Relaxed structures from a DFT study of C at the Σ13 (31-40)[0001] symmetric tilt grain boundary in hcp Ru

They can include metastable forms and reference structures, such as a clean host or a free molecule. Learned potentials proposed many of the starting structures, and made any amorphous part.

A periodic cell (1 C and 144 Ru atoms), relaxed in r2SCAN with the first 24 atoms held:
145
Lattice="8.5247 0 0 4.2623 9.7498 0 0 0 23.9904" pbc="T T T"
Ru 3.197 2.252 0.565
Ru 7.459 2.252 0.565
Ru 5.328 8.077 0.669
Ru 9.591 8.077 0.669
Ru 7.459 9.561 0.87
Ru 11.722 9.561 0.87
Ru 5.328 5.434 0.982
Ru 9.591 5.434 0.982
Ru 3.197 6.902 1.822
Ru 7.459 6.902 1.822
Ru 5.328 2.799 1.96
Ru 9.591 2.799 1.96
Ru 5.328 7.674 22.031
Ru 9.591 7.674 22.031
Ru 3.197 2.027 22.169
Ru 7.459 2.027 22.169
Ru 1.066 0.559 23.008
Ru 5.328 0.559 23.008
Ru 3.197 4.686 23.12
Ru 7.459 4.686 23.12
Ru 5.328 3.202 23.321
Ru 9.591 3.202 23.321
Ru 3.197 7.127 23.426
Ru 7.459 7.127 23.426
Ru 3.197 4.301 2.21
Ru 7.459 4.301 2.216
Ru 1.065 0.173 2.479
Ru 5.329 0.173 2.479
Ru 3.197 1.601 3.026
Ru 7.46 1.609 3.028
Ru 5.335 7.247 3.235
Ru 9.584 7.247 3.235
Ru 7.46 8.764 3.573
Ru 11.722 8.764 3.575
Ru 5.326 4.645 3.743
Ru 9.593 4.645 3.743
Ru 3.198 6.111 4.28
Ru 7.459 6.091 4.318
Ru 1.068 1.997 4.526
Ru 5.327 1.997 4.526
Ru 3.197 3.509 4.867
Ru 7.46 3.502 4.854
Ru 5.33 9.13 5.07
Ru 9.59 9.13 5.07
Ru 3.198 0.861 5.634
Ru 7.46 0.854 5.612
Ru 5.326 6.476 5.814
Ru 9.593 6.477 5.814
Ru 7.46 7.972 6.156
Ru 11.723 7.991 6.159
Ru 5.342 3.875 6.368
Ru 9.579 3.875 6.368
Ru 3.197 5.336 6.865
Ru 7.46 5.342 6.944
Ru 1.065 1.222 7.116
Ru 5.331 1.222 7.116
Ru 7.461 2.736 7.445
Ru 3.197 2.728 7.462
Ru 5.312 8.364 7.664
Ru 9.608 8.363 7.665
Ru 3.198 0.019 8.139
Ru 7.46 0.108 8.198
Ru 5.315 5.657 8.496
Ru 9.606 5.657 8.497
Ru 7.461 7.211 8.741
C 3.203 5.254 8.829
Ru 3.199 7.268 8.803
Ru 5.358 3.066 8.932
Ru 9.563 3.067 8.933
Ru 7.461 4.552 9.623
Ru 1.035 0.363 9.762
Ru 5.363 0.363 9.762
Ru 3.199 1.639 10.006
Ru 7.46 1.923 10.032
Ru 5.346 7.633 10.186
Ru 9.577 7.633 10.186
Ru 3.198 4.092 10.366
Ru 11.722 9.133 11.157
Ru 1.148 2.524 11.323
Ru 5.251 2.526 11.322
Ru 3.197 6.517 11.416
Ru 7.461 6.526 11.357
Ru 5.4 5.072 11.492
Ru 9.521 5.07 11.491
Ru 7.458 9.092 11.62
Ru 7.461 1.846 12.644
Ru 5.364 7.584 12.576
Ru 9.556 7.584 12.575
Ru 3.199 1.837 12.704
Ru 1.05 0.379 12.891
Ru 5.347 0.379 12.891
Ru 3.196 4.504 13.104
Ru 7.46 4.479 13.143
Ru 5.335 2.999 13.762
Ru 9.585 2.999 13.762
Ru 3.198 7.085 13.97
Ru 7.461 7.09 13.982
Ru 5.331 5.586 14.273
Ru 9.589 5.585 14.274
Ru 7.46 9.693 14.442
Ru 11.723 9.694 14.461
Ru 5.327 8.224 15.055
Ru 9.594 8.224 15.056
Ru 3.198 2.57 15.227
Ru 7.46 2.572 15.215
Ru 1.067 1.075 15.56
Ru 5.328 1.076 15.559
Ru 3.198 5.183 15.786
Ru 7.46 5.172 15.779
Ru 5.324 3.683 16.319
Ru 9.596 3.684 16.319
Ru 7.46 7.791 16.538
Ru 11.723 7.792 16.54
Ru 5.33 6.295 16.887
Ru 9.59 6.295 16.886
Ru 7.459 0.648 17.067
Ru 3.198 0.651 17.08
Ru 5.332 8.908 17.627
Ru 9.589 8.908 17.627
Ru 3.198 3.261 17.821
Ru 7.46 3.261 17.815
Ru 1.065 1.762 18.174
Ru 5.33 1.762 18.174
Ru 3.198 5.874 18.386
Ru 7.46 5.875 18.385
Ru 5.33 4.378 18.922
Ru 9.591 4.377 18.922
Ru 7.46 8.49 19.141
Ru 11.722 8.491 19.142
Ru 5.329 6.994 19.471
Ru 9.591 6.994 19.471
Ru 3.198 1.334 19.665
Ru 7.46 1.333 19.663
Ru 5.33 9.603 20.265
Ru 9.591 9.603 20.265
Ru 3.198 3.954 20.424
Ru 7.46 3.953 20.421
Ru 5.329 2.455 20.754
Ru 9.591 2.455 20.754
Ru 3.198 6.547 20.948
Ru 7.46 6.546 20.95
Ru 5.329 5.089 21.519
Ru 9.591 5.089 21.518
Ru 7.46 9.198 21.79
Ru 11.723 9.198 21.786

A periodic cell (1 C and 143 Ru atoms), relaxed in r2SCAN with the first 24 atoms held:
144
Lattice="8.5247 0 0 4.2623 9.7498 0 0 0 23.9904" pbc="T T T"
Ru 3.197 2.252 0.565
Ru 7.459 2.252 0.565
Ru 5.328 8.077 0.669
Ru 9.591 8.077 0.669
Ru 7.459 9.561 0.87
Ru 11.722 9.561 0.87
Ru 5.328 5.434 0.982
Ru 9.591 5.434 0.982
Ru 3.197 6.902 1.822
Ru 7.459 6.902 1.822
Ru 5.328 2.799 1.96
Ru 9.591 2.799 1.96
Ru 5.328 7.674 22.031
Ru 9.591 7.674 22.031
Ru 3.197 2.027 22.169
Ru 7.459 2.027 22.169
Ru 1.066 0.559 23.008
Ru 5.328 0.559 23.008
Ru 3.197 4.686 23.12
Ru 7.459 4.686 23.12
Ru 5.328 3.202 23.321
Ru 9.591 3.202 23.321
Ru 3.197 7.127 23.426
Ru 7.459 7.127 23.426
Ru 3.197 4.308 2.227
Ru 7.459 4.307 2.224
Ru 1.065 0.183 2.493
Ru 5.328 0.184 2.491
Ru 3.2 1.629 3.048
Ru 7.456 1.629 3.046
Ru 5.327 7.27 3.242
Ru 9.592 7.27 3.242
Ru 7.461 8.781 3.592
Ru 11.719 8.781 3.59
Ru 5.328 4.663 3.756
Ru 9.59 4.668 3.753
Ru 3.198 6.13 4.328
Ru 7.456 6.13 4.324
Ru 1.066 2.029 4.543
Ru 5.326 2.023 4.552
Ru 3.191 3.537 4.881
Ru 7.463 3.535 4.875
Ru 5.327 9.169 5.091
Ru 9.593 9.152 5.119
Ru 3.195 0.889 5.643
Ru 7.456 0.893 5.641
Ru 5.325 6.53 5.837
Ru 9.59 6.53 5.83
Ru 7.457 8.029 6.178
Ru 11.722 8.029 6.194
Ru 5.328 3.929 6.382
Ru 9.592 3.949 6.414
Ru 3.197 5.415 6.942
Ru 7.46 5.412 6.928
Ru 1.07 1.271 7.138
Ru 5.324 1.276 7.16
Ru 3.207 2.787 7.475
Ru 7.451 2.788 7.473
Ru 5.322 8.426 7.698
Ru 9.57 8.423 7.693
Ru 7.463 0.149 8.224
Ru 3.213 0.122 8.251
Ru 9.584 5.746 8.428
Ru 5.333 5.775 8.439
Ru 7.479 7.285 8.819
Ru 11.636 7.332 8.847
Ru 5.326 3.184 8.96
Ru 9.598 3.16 8.962
Ru 3.203 4.612 9.526
Ru 7.461 4.615 9.51
Ru 1.086 0.519 9.779
Ru 5.342 0.192 9.925
Ru 3.222 1.975 10.045
Ru 7.449 1.985 10.028
Ru 5.353 7.668 10.17
C 10.454 8.06 10.433
Ru 9.58 5.037 11.079
Ru 5.339 4.994 11.174
Ru 11.909 9.198 11.17
Ru 3.252 6.503 11.313
Ru 7.426 6.499 11.273
Ru 7.32 9.12 11.286
Ru 5.35 2.531 11.39
Ru 9.587 2.618 11.416
Ru 9.588 7.565 12.252
Ru 5.341 7.506 12.544
Ru 3.194 1.742 12.668
Ru 7.475 1.727 12.675
Ru 5.325 0.244 12.879
Ru 1.089 0.27 12.924
Ru 3.195 4.371 12.984
Ru 7.459 4.363 12.999
Ru 5.331 2.901 13.788
Ru 9.596 2.897 13.812
Ru 3.19 7.008 13.902
Ru 7.475 7.011 13.881
Ru 9.588 5.521 14.119
Ru 5.324 5.495 14.198
Ru 7.477 9.606 14.442
Ru 11.721 9.598 14.461
Ru 9.59 8.134 14.94
Ru 5.338 8.148 15.009
Ru 3.202 2.497 15.226
Ru 7.46 2.498 15.225
Ru 1.069 0.991 15.568
Ru 5.331 0.991 15.554
Ru 3.187 5.112 15.703
Ru 7.472 5.114 15.7
Ru 5.331 3.635 16.301
Ru 9.592 3.634 16.3
Ru 7.468 7.727 16.488
Ru 11.72 7.729 16.493
Ru 5.33 6.228 16.835
Ru 9.591 6.233 16.825
Ru 3.203 0.588 17.06
Ru 7.458 0.587 17.057
Ru 9.593 8.847 17.579
Ru 5.332 8.851 17.599
Ru 3.199 3.22 17.802
Ru 7.462 3.219 17.802
Ru 1.068 1.715 18.162
Ru 5.33 1.711 18.162
Ru 3.197 5.829 18.349
Ru 7.463 5.83 18.348
Ru 5.33 4.34 18.905
Ru 9.592 4.34 18.904
Ru 7.463 8.449 19.109
Ru 11.723 8.449 19.11
Ru 9.592 6.949 19.439
Ru 5.329 6.95 19.445
Ru 3.199 1.298 19.657
Ru 7.46 1.299 19.657
Ru 5.33 9.572 20.239
Ru 9.592 9.572 20.234
Ru 3.198 3.933 20.409
Ru 7.461 3.933 20.41
Ru 1.067 2.429 20.749
Ru 5.329 2.429 20.747
Ru 3.197 6.529 20.937
Ru 7.461 6.528 20.936
Ru 5.329 5.076 21.503
Ru 9.591 5.076 21.503
Ru 7.461 9.191 21.768
Ru 11.722 9.191 21.768

A periodic cell (1 C and 143 Ru atoms), relaxed in r2SCAN with the first 24 atoms held:
144
Lattice="8.5247 0 0 4.2623 9.7498 0 0 0 23.9904" pbc="T T T"
Ru 3.197 2.252 0.565
Ru 7.459 2.252 0.565
Ru 5.328 8.077 0.669
Ru 9.591 8.077 0.669
Ru 7.459 9.561 0.87
Ru 11.722 9.561 0.87
Ru 5.328 5.434 0.982
Ru 9.591 5.434 0.982
Ru 3.197 6.902 1.822
Ru 7.459 6.902 1.822
Ru 5.328 2.799 1.96
Ru 9.591 2.799 1.96
Ru 5.328 7.674 22.031
Ru 9.591 7.674 22.031
Ru 3.197 2.027 22.169
Ru 7.459 2.027 22.169
Ru 1.066 0.559 23.008
Ru 5.328 0.559 23.008
Ru 3.197 4.686 23.12
Ru 7.459 4.686 23.12
Ru 5.328 3.202 23.321
Ru 9.591 3.202 23.321
Ru 3.197 7.127 23.426
Ru 7.459 7.127 23.426
Ru 3.199 4.312 2.21
Ru 7.46 4.312 2.214
Ru 1.068 0.187 2.483
Ru 5.329 0.186 2.483
Ru 3.2 1.629 3.036
Ru 7.462 1.629 3.037
Ru 5.33 7.277 3.234
Ru 9.591 7.279 3.234
Ru 7.463 8.788 3.579
Ru 11.723 8.79 3.574
Ru 5.331 4.676 3.742
Ru 9.594 4.677 3.736
Ru 3.2 6.148 4.319
Ru 7.463 6.143 4.325
Ru 1.07 2.038 4.528
Ru 5.331 2.039 4.528
Ru 3.201 3.543 4.854
Ru 7.463 3.543 4.856
Ru 5.33 9.18 5.073
Ru 9.595 9.177 5.078
Ru 3.201 0.908 5.62
Ru 7.462 0.912 5.623
Ru 9.589 6.546 5.829
Ru 5.338 6.551 5.819
Ru 11.732 8.048 6.178
Ru 7.458 8.055 6.185
Ru 5.334 3.934 6.364
Ru 9.598 3.94 6.358
Ru 3.206 5.426 6.867
Ru 7.459 5.407 6.912
Ru 1.077 1.306 7.129
Ru 5.331 1.3 7.135
Ru 3.205 2.812 7.456
Ru 7.464 2.8 7.451
Ru 5.33 8.454 7.689
Ru 9.595 8.453 7.675
Ru 3.196 0.165 8.249
Ru 7.458 0.165 8.248
Ru 5.356 5.791 8.416
Ru 9.59 5.8 8.389
Ru 3.201 7.292 8.759
Ru 7.47 7.31 8.77
Ru 5.339 3.211 8.95
Ru 9.571 3.206 8.907
Ru 3.206 4.665 9.501
Ru 7.479 4.656 9.6
Ru 1.067 0.542 9.801
Ru 5.326 0.515 9.779
Ru 7.456 2.036 10.021
Ru 3.208 2.06 10.031
Ru 5.329 7.677 10.172
Ru 9.586 7.672 10.176
Ru 7.466 9.178 11.027
Ru 11.734 9.162 11.012
C 2.581 3.962 11.216
Ru 5.31 5.082 11.195
Ru 3.172 6.528 11.341
Ru 7.434 6.517 11.336
Ru 5.375 2.609 11.422
Ru 9.557 2.694 11.38
Ru 9.568 7.491 12.534
Ru 5.3 7.51 12.565
Ru 3.206 1.7 12.663
Ru 7.435 1.69 12.674
Ru 1.062 0.257 12.808
Ru 5.323 0.188 12.858
Ru 7.417 4.325 12.945
Ru 3.216 4.356 13.025
Ru 5.323 2.868 13.822
Ru 9.56 2.886 13.812
Ru 3.185 6.953 13.971
Ru 7.46 6.957 13.951
Ru 5.324 5.457 14.239
Ru 9.583 5.457 14.279
Ru 7.449 9.578 14.449
Ru 11.718 9.571 14.464
Ru 5.325 8.13 15.031
Ru 9.583 8.134 15.035
Ru 3.188 2.483 15.23
Ru 7.455 2.474 15.237
Ru 1.064 0.977 15.563
Ru 5.321 0.974 15.568
Ru 3.198 5.088 15.8
Ru 7.45 5.075 15.759
Ru 5.322 3.605 16.327
Ru 9.589 3.607 16.321
Ru 7.45 7.716 16.524
Ru 11.719 7.713 16.529
Ru 5.327 6.217 16.866
Ru 9.581 6.213 16.858
Ru 3.191 0.568 17.067
Ru 7.456 0.572 17.068
Ru 5.323 8.837 17.622
Ru 9.587 8.834 17.616
Ru 3.193 3.2 17.821
Ru 7.455 3.198 17.819
Ru 1.063 1.692 18.171
Ru 5.323 1.692 18.172
Ru 3.194 5.816 18.376
Ru 7.457 5.812 18.369
Ru 5.327 4.326 18.919
Ru 9.588 4.325 18.919
Ru 7.458 8.439 19.13
Ru 11.719 8.44 19.135
Ru 5.326 6.938 19.465
Ru 9.586 6.937 19.464
Ru 3.195 1.285 19.669
Ru 7.458 1.286 19.668
Ru 5.327 9.566 20.249
Ru 9.589 9.566 20.247
Ru 3.196 3.926 20.419
Ru 7.458 3.925 20.418
Ru 1.065 2.419 20.755
Ru 5.327 2.419 20.755
Ru 3.195 6.519 20.953
Ru 7.458 6.519 20.951
Ru 5.327 5.072 21.512
Ru 9.589 5.072 21.512
Ru 7.459 9.19 21.775
Ru 11.721 9.19 21.775

A periodic cell (1 C and 144 Ru atoms), relaxed in r2SCAN with the first 24 atoms held:
145
Lattice="8.5247 0 0 4.2623 9.7498 0 0 0 23.9904" pbc="T T T"
Ru 3.197 2.252 0.565
Ru 7.459 2.252 0.565
Ru 5.328 8.077 0.669
Ru 9.591 8.077 0.669
Ru 7.459 9.561 0.87
Ru 11.722 9.561 0.87
Ru 5.328 5.434 0.982
Ru 9.591 5.434 0.982
Ru 3.197 6.902 1.822
Ru 7.459 6.902 1.822
Ru 5.328 2.799 1.96
Ru 9.591 2.799 1.96
Ru 5.328 7.674 22.031
Ru 9.591 7.674 22.031
Ru 3.197 2.027 22.169
Ru 7.459 2.027 22.169
Ru 1.066 0.559 23.008
Ru 5.328 0.559 23.008
Ru 3.197 4.686 23.12
Ru 7.459 4.686 23.12
Ru 5.328 3.202 23.321
Ru 9.591 3.202 23.321
Ru 3.197 7.127 23.426
Ru 7.459 7.127 23.426
Ru 3.201 4.313 2.216
Ru 7.465 4.314 2.213
Ru 1.071 0.194 2.472
Ru 5.335 0.193 2.474
Ru 3.204 1.635 3.035
Ru 7.467 1.631 3.034
Ru 5.334 7.285 3.227
Ru 9.598 7.285 3.231
Ru 7.47 8.796 3.561
Ru 11.729 8.794 3.569
Ru 5.336 4.681 3.736
Ru 9.599 4.682 3.74
Ru 3.208 6.149 4.314
Ru 7.47 6.148 4.306
Ru 1.077 2.049 4.521
Ru 5.337 2.053 4.521
Ru 7.469 3.551 4.849
Ru 3.209 3.554 4.854
Ru 5.343 9.188 5.063
Ru 9.606 9.192 5.067
Ru 3.211 0.922 5.61
Ru 7.473 0.922 5.613
Ru 5.34 6.562 5.807
Ru 9.611 6.551 5.808
Ru 7.487 8.067 6.15
Ru 11.742 8.064 6.176
Ru 9.609 3.941 6.365
Ru 5.34 3.952 6.369
Ru 3.218 5.428 6.92
Ru 7.477 5.408 6.887
Ru 1.084 1.313 7.118
Ru 5.342 1.311 7.116
Ru 3.209 2.815 7.462
Ru 7.475 2.816 7.453
Ru 5.349 8.455 7.622
Ru 9.627 8.47 7.665
Ru 3.213 0.171 8.227
Ru 7.479 0.193 8.221
Ru 5.351 5.827 8.401
Ru 9.637 5.8 8.404
Ru 7.551 7.269 8.645
Ru 3.205 7.325 8.787
Ru 5.335 3.23 8.946
Ru 9.579 3.231 8.95
Ru 3.21 4.646 9.487
Ru 7.434 4.691 9.459
Ru 5.332 0.583 9.725
Ru 1.105 0.601 9.765
Ru 3.232 2.076 10.022
Ru 7.47 2.068 10.027
Ru 5.684 7.918 10.109
Ru 9.55 7.7 10.174
C 3.906 7.687 10.691
Ru 9.427 4.931 11.101
Ru 5.287 5.053 11.102
Ru 7.621 9.276 11.082
Ru 11.563 9.361 11.1
Ru 1.124 2.568 11.433
Ru 5.354 2.644 11.44
Ru 7.435 6.553 11.354
Ru 2.924 6.307 11.496
Ru 5.208 7.459 12.526
Ru 9.482 7.534 12.588
Ru 3.224 1.682 12.698
Ru 7.475 1.724 12.703
Ru 1.087 0.17 12.899
Ru 5.348 0.233 12.924
Ru 7.415 4.348 13.03
Ru 3.172 4.244 13.081
Ru 5.324 2.842 13.845
Ru 9.563 2.845 13.834
Ru 3.135 6.949 13.986
Ru 7.418 6.954 13.968
Ru 5.298 5.443 14.234
Ru 9.55 5.435 14.244
Ru 7.437 9.552 14.494
Ru 11.709 9.556 14.497
Ru 5.306 8.097 15.014
Ru 9.568 8.119 15.063
Ru 3.18 2.454 15.255
Ru 7.446 2.46 15.263
Ru 1.051 0.945 15.582
Ru 5.315 0.953 15.596
Ru 3.176 5.062 15.766
Ru 7.429 5.069 15.762
Ru 5.311 3.594 16.335
Ru 9.572 3.597 16.332
Ru 7.434 7.698 16.538
Ru 11.705 7.702 16.543
Ru 5.305 6.194 16.87
Ru 9.57 6.196 16.869
Ru 3.18 0.553 17.091
Ru 7.45 0.558 17.09
Ru 5.313 8.824 17.627
Ru 9.574 8.825 17.634
Ru 3.183 3.19 17.828
Ru 7.447 3.193 17.83
Ru 1.054 1.684 18.185
Ru 5.316 1.685 18.189
Ru 3.183 5.803 18.383
Ru 7.445 5.803 18.381
Ru 5.316 4.319 18.924
Ru 9.58 4.319 18.925
Ru 7.449 8.431 19.139
Ru 11.712 8.431 19.14
Ru 5.318 6.929 19.467
Ru 9.579 6.93 19.47
Ru 3.188 1.279 19.679
Ru 7.451 1.279 19.679
Ru 5.322 9.561 20.252
Ru 9.584 9.562 20.256
Ru 3.19 3.922 20.423
Ru 7.452 3.923 20.423
Ru 1.061 2.414 20.761
Ru 5.323 2.415 20.761
Ru 3.191 6.513 20.956
Ru 7.452 6.513 20.956
Ru 5.323 5.07 21.517
Ru 9.586 5.07 21.517
Ru 7.455 9.189 21.78
Ru 11.718 9.189 21.781

A periodic cell (1 C and 144 Ru atoms), relaxed in r2SCAN with the first 24 atoms held:
145
Lattice="8.5247 0 0 4.2623 9.7498 0 0 0 23.9904" pbc="T T T"
Ru 3.197 2.252 0.565
Ru 7.459 2.252 0.565
Ru 5.328 8.077 0.669
Ru 9.591 8.077 0.669
Ru 7.459 9.561 0.87
Ru 11.722 9.561 0.87
Ru 5.328 5.434 0.982
Ru 9.591 5.434 0.982
Ru 3.197 6.902 1.822
Ru 7.459 6.902 1.822
Ru 5.328 2.799 1.96
Ru 9.591 2.799 1.96
Ru 5.328 7.674 22.031
Ru 9.591 7.674 22.031
Ru 3.197 2.027 22.169
Ru 7.459 2.027 22.169
Ru 1.066 0.559 23.008
Ru 5.328 0.559 23.008
Ru 3.197 4.686 23.12
Ru 7.459 4.686 23.12
Ru 5.328 3.202 23.321
Ru 9.591 3.202 23.321
Ru 3.197 7.127 23.426
Ru 7.459 7.127 23.426
Ru 3.195 4.311 2.212
Ru 7.458 4.311 2.214
Ru 1.062 0.191 2.478
Ru 5.325 0.194 2.47
Ru 3.188 1.633 3.035
Ru 7.46 1.633 3.036
Ru 5.325 7.289 3.231
Ru 9.587 7.282 3.226
Ru 7.455 8.794 3.569
Ru 11.719 8.793 3.57
Ru 5.326 4.683 3.735
Ru 9.589 4.683 3.73
Ru 3.204 6.143 4.303
Ru 7.447 6.144 4.302
Ru 1.058 2.043 4.528
Ru 5.321 2.043 4.5
Ru 3.195 3.548 4.856
Ru 7.458 3.549 4.857
Ru 5.322 9.186 5.071
Ru 9.584 9.178 5.053
Ru 3.176 0.917 5.609
Ru 7.457 0.917 5.619
Ru 9.588 6.498 5.753
Ru 5.322 6.553 5.803
Ru 7.441 8.04 6.154
Ru 11.717 8.042 6.153
Ru 5.325 3.942 6.377
Ru 9.593 3.939 6.374
Ru 3.202 5.427 6.907
Ru 7.457 5.43 6.902
Ru 1.029 1.318 7.136
Ru 5.33 1.376 7.066
Ru 3.189 2.818 7.461
Ru 7.466 2.83 7.469
Ru 9.603 8.358 7.598
Ru 5.287 8.463 7.673
Ru 3.118 0.19 8.256
Ru 7.425 0.208 8.308
Ru 5.331 5.811 8.404
Ru 9.598 5.832 8.392
C 5.085 0.205 8.642
Ru 7.452 7.318 8.746
Ru 3.208 7.317 8.767
Ru 9.618 3.227 8.944
Ru 5.344 3.216 8.961
Ru 3.201 4.677 9.491
Ru 7.479 4.702 9.476
Ru 1.069 0.569 9.83
Ru 3.216 2.068 10.077
Ru 7.543 2.192 10.111
Ru 5.341 7.704 10.166
Ru 9.571 7.725 10.174
Ru 5.603 0.634 10.369
Ru 5.359 5.128 11.103
Ru 9.608 5.095 11.121
Ru 7.392 9.18 11.116
Ru 3.216 6.516 11.325
Ru 7.488 6.555 11.328
Ru 11.878 9.088 11.306
Ru 9.645 2.672 11.452
Ru 5.293 2.797 11.528
Ru 5.367 7.489 12.56
Ru 9.617 7.493 12.571
Ru 3.21 1.702 12.703
Ru 7.478 1.731 12.69
Ru 1.083 0.245 12.919
Ru 5.324 0.159 12.997
Ru 3.219 4.342 13.015
Ru 7.474 4.358 13.015
Ru 9.608 2.879 13.848
Ru 5.346 2.876 13.888
Ru 3.217 6.97 13.956
Ru 7.48 6.97 13.974
Ru 5.346 5.469 14.241
Ru 9.603 5.467 14.239
Ru 7.466 9.573 14.512
Ru 11.736 9.583 14.482
Ru 5.335 8.127 15.039
Ru 9.609 8.122 15.056
Ru 3.209 2.475 15.268
Ru 7.475 2.477 15.262
Ru 1.076 0.969 15.595
Ru 5.341 0.964 15.601
Ru 3.208 5.081 15.756
Ru 7.473 5.079 15.759
Ru 9.602 3.608 16.34
Ru 5.339 3.611 16.351
Ru 7.469 7.71 16.54
Ru 11.734 7.709 16.538
Ru 5.337 6.208 16.871
Ru 9.6 6.201 16.877
Ru 3.205 0.568 17.095
Ru 7.468 0.569 17.094
Ru 5.336 8.837 17.628
Ru 9.6 8.834 17.631
Ru 3.205 3.202 17.836
Ru 7.469 3.202 17.834
Ru 1.073 1.695 18.189
Ru 5.336 1.695 18.197
Ru 3.206 5.813 18.382
Ru 7.467 5.812 18.384
Ru 5.336 4.33 18.932
Ru 9.598 4.33 18.928
Ru 7.466 8.438 19.141
Ru 11.728 8.438 19.14
Ru 5.334 6.939 19.469
Ru 9.596 6.937 19.47
Ru 3.201 1.285 19.682
Ru 7.467 1.285 19.681
Ru 5.333 9.566 20.256
Ru 9.596 9.567 20.257
Ru 3.201 3.928 20.426
Ru 7.465 3.927 20.426
Ru 1.069 2.421 20.763
Ru 5.331 2.421 20.763
Ru 3.201 6.517 20.955
Ru 7.463 6.518 20.955
Ru 5.332 5.074 21.521
Ru 9.594 5.073 21.52
Ru 7.462 9.191 21.781
Ru 11.724 9.19 21.781

A periodic cell (1 C and 144 Ru atoms), relaxed in r2SCAN with the first 24 atoms held:
145
Lattice="8.5247 0 0 4.2623 9.7498 0 0 0 23.9904" pbc="T T T"
Ru 3.197 2.252 0.565
Ru 7.459 2.252 0.565
Ru 5.328 8.077 0.669
Ru 9.591 8.077 0.669
Ru 7.459 9.561 0.87
Ru 11.722 9.561 0.87
Ru 5.328 5.434 0.982
Ru 9.591 5.434 0.982
Ru 3.197 6.902 1.822
Ru 7.459 6.902 1.822
Ru 5.328 2.799 1.96
Ru 9.591 2.799 1.96
Ru 5.328 7.674 22.031
Ru 9.591 7.674 22.031
Ru 3.197 2.027 22.169
Ru 7.459 2.027 22.169
Ru 1.066 0.559 23.008
Ru 5.328 0.559 23.008
Ru 3.197 4.686 23.12
Ru 7.459 4.686 23.12
Ru 5.328 3.202 23.321
Ru 9.591 3.202 23.321
Ru 3.197 7.127 23.426
Ru 7.459 7.127 23.426
Ru 3.199 4.311 2.209
Ru 7.46 4.312 2.211
Ru 1.067 0.189 2.475
Ru 5.329 0.189 2.474
Ru 3.2 1.627 3.03
Ru 7.46 1.628 3.03
Ru 5.329 7.271 3.228
Ru 9.592 7.275 3.227
Ru 7.461 8.787 3.569
Ru 11.723 8.787 3.571
Ru 5.329 4.67 3.741
Ru 9.593 4.674 3.733
Ru 3.201 6.134 4.31
Ru 7.457 6.136 4.309
Ru 1.067 2.029 4.512
Ru 5.332 2.036 4.519
Ru 3.197 3.538 4.854
Ru 7.465 3.538 4.853
Ru 5.332 9.171 5.067
Ru 9.593 9.174 5.064
Ru 3.2 0.904 5.604
Ru 7.463 0.903 5.604
Ru 5.329 6.537 5.805
Ru 9.591 6.543 5.785
Ru 7.463 8.045 6.165
Ru 11.73 8.043 6.161
Ru 5.334 3.921 6.365
Ru 9.595 3.939 6.367
Ru 3.22 5.408 6.895
Ru 7.442 5.406 6.886
Ru 1.068 1.288 7.111
Ru 5.33 1.296 7.115
Ru 3.198 2.795 7.445
Ru 7.461 2.8 7.462
Ru 9.596 8.444 7.649
Ru 5.332 8.436 7.661
Ru 3.21 0.15 8.221
Ru 7.454 0.153 8.214
Ru 9.62 5.784 8.312
Ru 5.323 5.778 8.417
Ru 3.219 7.308 8.748
Ru 7.44 7.313 8.738
Ru 9.612 3.137 8.922
Ru 5.279 3.185 8.944
Ru 7.47 4.609 9.514
Ru 3.191 4.63 9.562
Ru 1.064 0.484 9.71
Ru 5.323 0.542 9.755
Ru 3.206 2.015 10.023
Ru 7.453 2.015 10
C 8.939 5.811 10.171
Ru 5.33 7.669 10.168
Ru 9.634 7.739 10.168
Ru 7.452 9.188 11.009
Ru 11.738 9.154 11.007
Ru 5.313 5.042 11.236
Ru 9.595 2.453 11.376
Ru 5.361 2.595 11.416
Ru 3.192 6.524 11.353
Ru 7.458 6.537 11.383
Ru 9.612 4.806 11.647
Ru 5.271 7.534 12.566
Ru 9.615 7.576 12.58
Ru 3.21 1.697 12.668
Ru 7.468 1.687 12.671
Ru 1.081 0.222 12.895
Ru 5.334 0.232 12.888
Ru 7.399 4.34 13.14
Ru 3.252 4.359 13.122
Ru 5.324 2.85 13.83
Ru 9.597 2.871 13.799
Ru 3.195 6.995 13.985
Ru 7.462 7.005 13.958
Ru 5.338 5.492 14.262
Ru 9.598 5.479 14.255
Ru 7.462 9.591 14.502
Ru 11.728 9.586 14.506
Ru 5.338 8.131 15.062
Ru 9.59 8.131 15.072
Ru 3.197 2.485 15.238
Ru 7.464 2.486 15.233
Ru 1.07 0.982 15.59
Ru 5.332 0.985 15.596
Ru 3.199 5.1 15.769
Ru 7.465 5.106 15.764
Ru 5.332 3.616 16.324
Ru 9.592 3.62 16.319
Ru 7.463 7.717 16.552
Ru 11.725 7.717 16.551
Ru 5.331 6.217 16.883
Ru 9.592 6.225 16.899
Ru 3.198 0.58 17.09
Ru 7.463 0.579 17.089
Ru 5.33 8.845 17.63
Ru 9.592 8.844 17.634
Ru 3.198 3.209 17.822
Ru 7.464 3.208 17.82
Ru 1.068 1.704 18.183
Ru 5.331 1.705 18.184
Ru 3.201 5.817 18.393
Ru 7.46 5.818 18.393
Ru 5.331 4.33 18.924
Ru 9.593 4.332 18.923
Ru 7.461 8.447 19.142
Ru 11.725 8.447 19.143
Ru 5.33 6.945 19.475
Ru 9.593 6.944 19.475
Ru 3.199 1.295 19.675
Ru 7.461 1.296 19.675
Ru 5.33 9.573 20.258
Ru 9.592 9.573 20.261
Ru 3.199 3.929 20.421
Ru 7.462 3.929 20.422
Ru 1.067 2.425 20.761
Ru 5.329 2.425 20.761
Ru 3.198 6.521 20.957
Ru 7.461 6.521 20.957
Ru 5.329 5.074 21.517
Ru 9.592 5.073 21.518
Ru 7.46 9.192 21.785
Ru 11.723 9.192 21.785
